Relaxed point defects in Ag2SnCdTe4 (I-4)

Each is one defect in a periodic cell, named by the atoms that it adds and removes. Nearby atoms may have rearranged, and its site needn't be the most stable one. Unless it was free, the lattice is the bulk crystal's, which may come from another functional.

Ag in place of one Cd atom (Ag33Cd15Sn16Te64, charge -1), relaxed in r2SCAN+rVV10:
128
Lattice="0 -12.931 -12.753 -12.931 0 -12.753 12.931 0 -12.753" pbc="T T T"
Cd -3.216 -12.922 -35.056
Ag -0.002 -9.697 -35.041
Te -1.584 -11.297 -33.445
Sn 0.053 -12.91 -31.855
Ag -3.196 -9.66 -31.867
Ag 3.208 -9.733 -31.866
Te -4.807 -11.345 -30.295
Te 1.607 -11.308 -30.245
Te -1.597 -8.094 -30.238
Ag -3.215 -12.916 -28.669
Ag 3.214 -12.907 -28.711
Cd -6.437 -9.692 -28.694
Ag 0.01 -9.704 -28.695
Cd 6.436 -9.703 -28.694
Ag -3.217 -6.492 -28.723
Ag 3.207 -6.478 -28.665
Cd 0.002 -3.26 -28.698
Te -8.1 -11.339 -27.098
Te -1.607 -11.304 -27.146
Te 4.807 -11.332 -27.078
Te -4.806 -8.063 -27.081
Te 1.606 -8.093 -27.142
Te -1.643 -4.896 -27.09
Ag -6.453 -12.929 -25.517
Ag -0.043 -12.902 -25.538
Ag 6.453 -12.916 -25.514
Sn -3.209 -9.753 -25.533
Sn -9.695 -9.704 -25.502
Sn 3.209 -9.644 -25.529
Ag -6.448 -6.477 -25.516
Ag 0.035 -6.496 -25.539
Sn -3.226 -3.236 -25.512
Sn 3.234 -3.236 -25.505
Te -11.342 -11.281 -23.902
Te -4.887 -11.281 -23.903
Te 1.594 -11.275 -23.937
Te 8.063 -11.289 -23.907
Te -8.062 -8.104 -23.91
Te -1.597 -8.121 -23.936
Te 4.885 -8.112 -23.903
Te -4.872 -4.816 -23.911
Te 1.586 -4.823 -23.918
Te -1.593 -1.645 -23.911
Cd 3.22 -12.915 -22.342
Ag -6.474 -9.693 -22.314
Ag 0 -9.698 -22.334
Ag 6.469 -9.7 -22.314
Cd -9.716 -6.476 -22.303
Cd -3.224 -6.48 -22.341
Cd 3.238 -6.465 -22.332
Cd 9.696 -6.461 -22.312
Ag -0.004 -3.237 -22.32
Ag 6.461 -3.233 -22.317
Cd 3.233 -0.006 -22.312
Te -8.063 -11.283 -20.712
Te -1.593 -11.288 -20.723
Te 4.873 -11.292 -20.723
Te -11.346 -8.101 -20.691
Te -4.873 -8.105 -20.721
Te 1.592 -8.108 -20.721
Te 8.063 -8.115 -20.71
Te -8.054 -4.826 -20.72
Te -1.597 -4.827 -20.721
Te 4.871 -4.822 -20.712
Te 1.59 -1.652 -20.724
Te -4.877 -1.641 -20.719
Sn 6.469 -12.925 -19.128
Ag -3.236 -9.699 -19.142
Ag 3.24 -9.697 -19.142
Sn -6.47 -6.472 -19.126
Sn 0.006 -6.461 -19.132
Sn 6.47 -6.466 -19.132
Sn 12.88 -6.489 -19.101
Ag -3.22 -3.218 -19.139
Ag 3.238 -3.223 -19.137
Sn 6.459 0 -19.13
Te -4.834 -11.339 -17.536
Te 1.64 -11.346 -17.539
Te 4.832 -8.055 -17.533
Te -8.127 -8.047 -17.536
Te -1.643 -8.047 -17.537
Te -11.296 -4.892 -17.548
Te -4.825 -4.872 -17.547
Te 1.641 -4.87 -17.53
Te 8.108 -4.883 -17.53
Te -8.109 -1.59 -17.545
Te -1.636 -1.571 -17.545
Te 4.821 -1.58 -17.526
Cd -0.002 -9.697 -15.943
Ag -3.238 -6.453 -15.94
Ag 3.24 -6.46 -15.939
Cd -6.468 -3.233 -15.945
Cd -0.005 -3.205 -15.944
Cd 6.463 -3.234 -15.947
Ag -9.696 -0.005 -15.94
Ag 9.684 -0.003 -15.938
Te -1.645 -11.343 -14.336
Te -4.828 -8.056 -14.346
Te 1.645 -8.054 -14.337
Te -8.107 -4.875 -14.345
Te -1.639 -4.867 -14.337
Te 4.832 -4.878 -14.329
Te -11.292 -1.597 -14.343
Te -4.823 -1.592 -14.347
Te 1.64 -1.571 -14.332
Te 8.096 -1.589 -14.329
Ag -6.472 -6.468 -12.763
Ag 0.001 -6.461 -12.758
Sn 3.227 -3.23 -12.757
Ag -12.924 -0.002 -12.759
Sn -3.234 -9.692 -12.749
Sn -3.236 -3.23 -12.749
Te -1.588 -8.112 -11.151
Te -4.879 -4.822 -11.162
Te 1.593 -4.819 -11.155
Te -8.054 -1.642 -11.167
Te -1.591 -1.643 -11.161
Te 4.87 -1.647 -11.16
Ag 0 -3.23 -9.565
Ag 6.463 -3.232 -9.566
Cd -3.246 0.001 -9.576
Te -1.589 -4.817 -7.97
Te -4.876 -1.646 -7.957
Te 1.596 -1.638 -7.968
Ag -3.231 -3.24 -6.385
Ag 3.224 -3.247 -6.387
Sn -0.007 -0.004 -6.379
Te -1.643 -1.592 -4.775

One Ag vacancy (Ag31Cd16Sn16Te64, charge -1), relaxed in r2SCAN+rVV10:
127
Lattice="0 -12.931 -12.753 -12.931 0 -12.753 12.931 0 -12.753" pbc="T T T"
Cd -3.186 -12.821 -35.005
Te -1.331 -11.209 -33.653
Ag -3.079 -9.798 -32.045
Sn -6.448 -12.923 -31.878
Sn -0.039 -12.928 -31.907
Te -4.774 -11.306 -30.343
Te 1.635 -11.338 -30.33
Te -1.646 -8.05 -30.334
Ag -3.251 -12.916 -28.704
Ag 3.208 -12.913 -28.707
Cd -6.454 -9.719 -28.702
Cd -0.006 -9.692 -28.741
Ag -3.21 -6.477 -28.705
Te -8.125 -11.334 -27.08
Te -1.638 -11.336 -27.106
Te 4.81 -11.33 -27.098
Te -4.815 -8.062 -27.098
Te 1.629 -8.056 -27.099
Te -1.646 -4.86 -27.096
Ag 6.465 -12.923 -25.53
Sn -3.229 -9.706 -25.501
Sn 3.225 -9.686 -25.5
Ag -0.004 -6.451 -25.524
Sn -3.21 -3.205 -25.478
Ag -12.828 -12.767 -25.367
Sn -9.728 -9.725 -25.449
Te -4.889 -11.28 -23.906
Te 1.584 -11.286 -23.911
Te 8.051 -11.289 -23.919
Te -8.056 -8.095 -23.925
Te -1.591 -8.103 -23.909
Te 4.88 -8.108 -23.903
Te -4.877 -4.808 -23.911
Te 1.582 -4.808 -23.907
Te -1.588 -1.585 -23.895
Te -11.465 -11.005 -23.702
Cd -9.831 -12.862 -22.388
Cd 3.237 -12.927 -22.314
Ag -6.511 -9.709 -22.308
Ag -0.004 -9.695 -22.314
Ag 6.502 -9.68 -22.304
Cd -9.757 -6.575 -22.258
Cd -3.243 -6.464 -22.31
Cd 3.231 -6.457 -22.32
Ag -6.477 -3.232 -22.3
Ag -0.006 -3.197 -22.318
Te -11.607 -8.183 -20.901
Te -8.122 -11.286 -20.72
Te -1.6 -11.285 -20.711
Te 4.886 -11.281 -20.715
Te -4.896 -8.11 -20.718
Te 1.589 -8.105 -20.71
Te 8.117 -8.102 -20.722
Te -8.085 -4.854 -20.736
Te -1.586 -4.818 -20.715
Te 4.883 -4.826 -20.707
Te -4.858 -1.613 -20.735
Te 1.599 -1.638 -20.699
Ag -9.859 -9.593 -19.29
Sn -6.493 -12.903 -19.141
Sn 0.006 -12.918 -19.122
Ag -3.249 -9.693 -19.137
Ag 3.244 -9.692 -19.137
Sn -6.489 -6.47 -19.125
Sn -0.011 -6.471 -19.117
Sn 6.493 -6.484 -19.14
Ag -3.247 -3.23 -19.148
Ag 3.237 -3.238 -19.134
Te -8.167 -8.082 -17.589
Te -4.834 -11.336 -17.524
Te 1.64 -11.328 -17.52
Te -1.65 -8.059 -17.518
Te 4.829 -8.048 -17.525
Te -11.286 -4.864 -17.531
Te -4.831 -4.886 -17.534
Te 1.637 -4.885 -17.526
Te 8.113 -4.879 -17.529
Te -8.112 -1.574 -17.536
Te -1.656 -1.593 -17.529
Te 4.818 -1.576 -17.53
Cd -6.487 -9.672 -15.951
Ag -9.696 -6.475 -15.951
Ag -3.22 -12.892 -15.914
Cd -0.002 -9.694 -15.894
Ag -3.231 -6.454 -15.918
Ag 3.218 -6.487 -15.921
Cd -0.023 -3.255 -15.929
Cd -6.469 -3.229 -15.943
Cd 6.465 -3.229 -15.943
Ag -9.719 -0.011 -15.919
Te -1.641 -11.33 -14.287
Te -4.826 -8.051 -14.322
Te 1.637 -8.05 -14.293
Te -8.123 -4.863 -14.335
Te -1.619 -4.921 -14.278
Te 4.812 -4.868 -14.34
Te -4.823 -1.59 -14.33
Te 1.64 -1.599 -14.347
Te 8.118 -1.587 -14.34
Te -11.331 -1.536 -14.274
Ag 6.473 -6.457 -12.777
Ag -6.466 -6.446 -12.759
Ag -6.487 -0.006 -12.759
Ag -0.001 -0.006 -12.774
Sn -3.213 -9.654 -12.697
Sn 3.207 -3.251 -12.729
Sn -9.708 -3.207 -12.744
Sn -3.233 -3.247 -12.746
Ag -0.109 -6.616 -12.623
Te -1.589 -1.653 -11.157
Te 4.873 -1.644 -11.164
Te 1.582 -4.873 -11.148
Te -4.85 -4.839 -11.129
Te -8.1 -1.609 -11.125
Te -1.479 -8.37 -10.954
Cd -3.119 -6.52 -9.643
Ag 0.004 -3.269 -9.569
Ag -6.476 -3.224 -9.576
Cd -3.237 -0.005 -9.572
Te -1.608 -4.818 -7.953
Te -4.888 -1.632 -7.957
Te 1.579 -1.641 -7.969
Sn 0.027 -6.461 -6.407
Ag -3.236 -3.218 -6.383
Ag 3.239 -3.233 -6.4
Te -1.648 -1.566 -4.774
Cd 0.009 -3.204 -3.18

One Cd vacancy (Ag32Cd15Sn16Te64, charge -2), relaxed in r2SCAN+rVV10:
127
Lattice="0 -12.931 -12.753 -12.931 0 -12.753 12.931 0 -12.753" pbc="T T T"
Cd -3.174 -12.914 -35.036
Ag 0.013 -9.683 -34.99
Te -1.578 -11.28 -33.393
Sn -6.425 -12.882 -31.857
Sn 6.452 -12.919 -31.876
Sn 0.081 -12.88 -31.796
Sn -0.059 -6.505 -31.801
Ag 3.062 -9.832 -31.684
Ag -3.033 -9.547 -31.688
Te -4.73 -11.357 -30.254
Te 1.285 -11.151 -30.03
Te -1.259 -8.232 -30.033
Ag 3.155 -12.727 -28.87
Ag -3.144 -6.677 -28.869
Cd -6.391 -9.692 -28.695
Cd 6.394 -9.702 -28.698
Cd 0 -3.303 -28.702
Ag -3.045 -12.864 -28.548
Ag 3.049 -6.523 -28.538
Te -1.488 -10.994 -27.354
Te 1.512 -8.412 -27.351
Te 4.813 -11.361 -27.074
Te -8.101 -11.333 -27.115
Te -4.797 -8.043 -27.073
Te -1.663 -4.966 -27.142
Ag -0.13 -12.762 -25.753
Ag 0.158 -6.635 -25.759
Sn -3.195 -9.788 -25.573
Sn 3.221 -9.615 -25.57
Ag -12.91 -12.922 -25.513
Ag 6.483 -12.926 -25.511
Sn -9.689 -9.708 -25.497
Ag -6.455 -6.474 -25.512
Sn -3.176 -3.261 -25.532
Sn 3.226 -3.249 -25.505
Te 1.59 -11.274 -24.003
Te -1.577 -8.113 -24.008
Te 1.562 -4.902 -23.996
Te -11.346 -11.27 -23.888
Te -4.9 -11.284 -23.905
Te 8.084 -11.291 -23.894
Te -8.067 -8.102 -23.898
Te 4.913 -8.104 -23.904
Te -4.853 -4.805 -23.917
Te -1.565 -1.651 -23.906
Cd 3.216 -12.878 -22.372
Ag 0.002 -9.696 -22.404
Cd -3.207 -6.515 -22.372
Ag -6.523 -9.736 -22.284
Ag 6.53 -9.661 -22.287
Cd -9.732 -6.474 -22.289
Cd 3.24 -6.464 -22.34
Cd 9.704 -6.462 -22.298
Ag 0.049 -3.281 -22.346
Ag -6.451 -3.224 -22.32
Cd 3.233 -0.002 -22.293
Te -1.575 -11.278 -20.743
Te 4.895 -11.282 -20.732
Te -4.885 -8.112 -20.735
Te 1.583 -8.116 -20.741
Te -1.585 -4.851 -20.743
Te -8.033 -4.835 -20.721
Te 4.889 -4.83 -20.706
Te -4.875 -1.619 -20.716
Te 1.583 -1.649 -20.708
Te -8.137 -11.255 -20.626
Te -11.325 -8.103 -20.639
Te 8.152 -8.144 -20.633
Ag -3.229 -9.7 -19.17
Ag 3.24 -9.694 -19.166
Ag -3.216 -3.24 -19.17
Sn -6.485 -6.502 -19.105
Sn 0.018 -6.463 -19.133
Sn 6.495 -6.481 -19.126
Ag 9.702 -3.257 -19.131
Ag 3.252 -3.213 -19.133
Te -11.261 -4.876 -17.563
Te -4.82 -4.882 -17.553
Te -8.095 -1.574 -17.558
Te -1.655 -1.578 -17.564
Te -4.838 -11.315 -17.541
Te 1.649 -11.344 -17.544
Te 4.846 -8.074 -17.541
Te -8.186 -8.016 -17.494
Te -1.64 -8.05 -17.543
Te 1.645 -4.868 -17.523
Te 8.142 -4.922 -17.504
Te 4.807 -1.546 -17.5
Ag -3.252 -12.921 -15.952
Ag 3.256 -6.47 -15.952
Cd -6.461 -3.228 -15.952
Cd 6.475 -3.238 -15.957
Cd 0.004 -9.699 -15.944
Ag -3.22 -6.451 -15.934
Cd 0.01 -3.159 -15.946
Ag -9.706 -0.022 -15.938
Te -4.823 -8.065 -14.358
Te -8.136 -4.883 -14.373
Te -4.783 -1.574 -14.372
Te 1.68 -1.505 -14.384
Te -1.645 -11.341 -14.337
Te 1.654 -8.057 -14.339
Te -1.617 -4.852 -14.346
Te 4.826 -4.868 -14.328
Te -11.305 -1.613 -14.344
Te 8.122 -1.604 -14.329
Ag -6.475 -6.452 -12.792
Ag 0.009 -6.457 -12.762
Sn -3.211 -3.21 -12.755
Sn 3.204 -3.203 -12.778
Ag -6.444 -0.005 -12.79
Sn -3.227 -9.685 -12.741
Te -4.859 -4.811 -11.17
Te 4.867 -1.65 -11.16
Te -8.062 -1.643 -11.167
Te -1.549 -1.554 -11.243
Te -1.57 -8.112 -11.142
Te 1.586 -4.801 -11.15
Ag -6.457 -3.226 -9.563
Ag -0.037 -3.18 -9.594
Cd -3.233 0.001 -9.59
Te -1.571 -4.815 -7.961
Te 1.597 -1.614 -7.991
Te -4.869 -1.634 -7.948
Ag 3.234 -3.223 -6.419
Sn -0.007 0 -6.383
Te -1.636 -1.59 -4.769
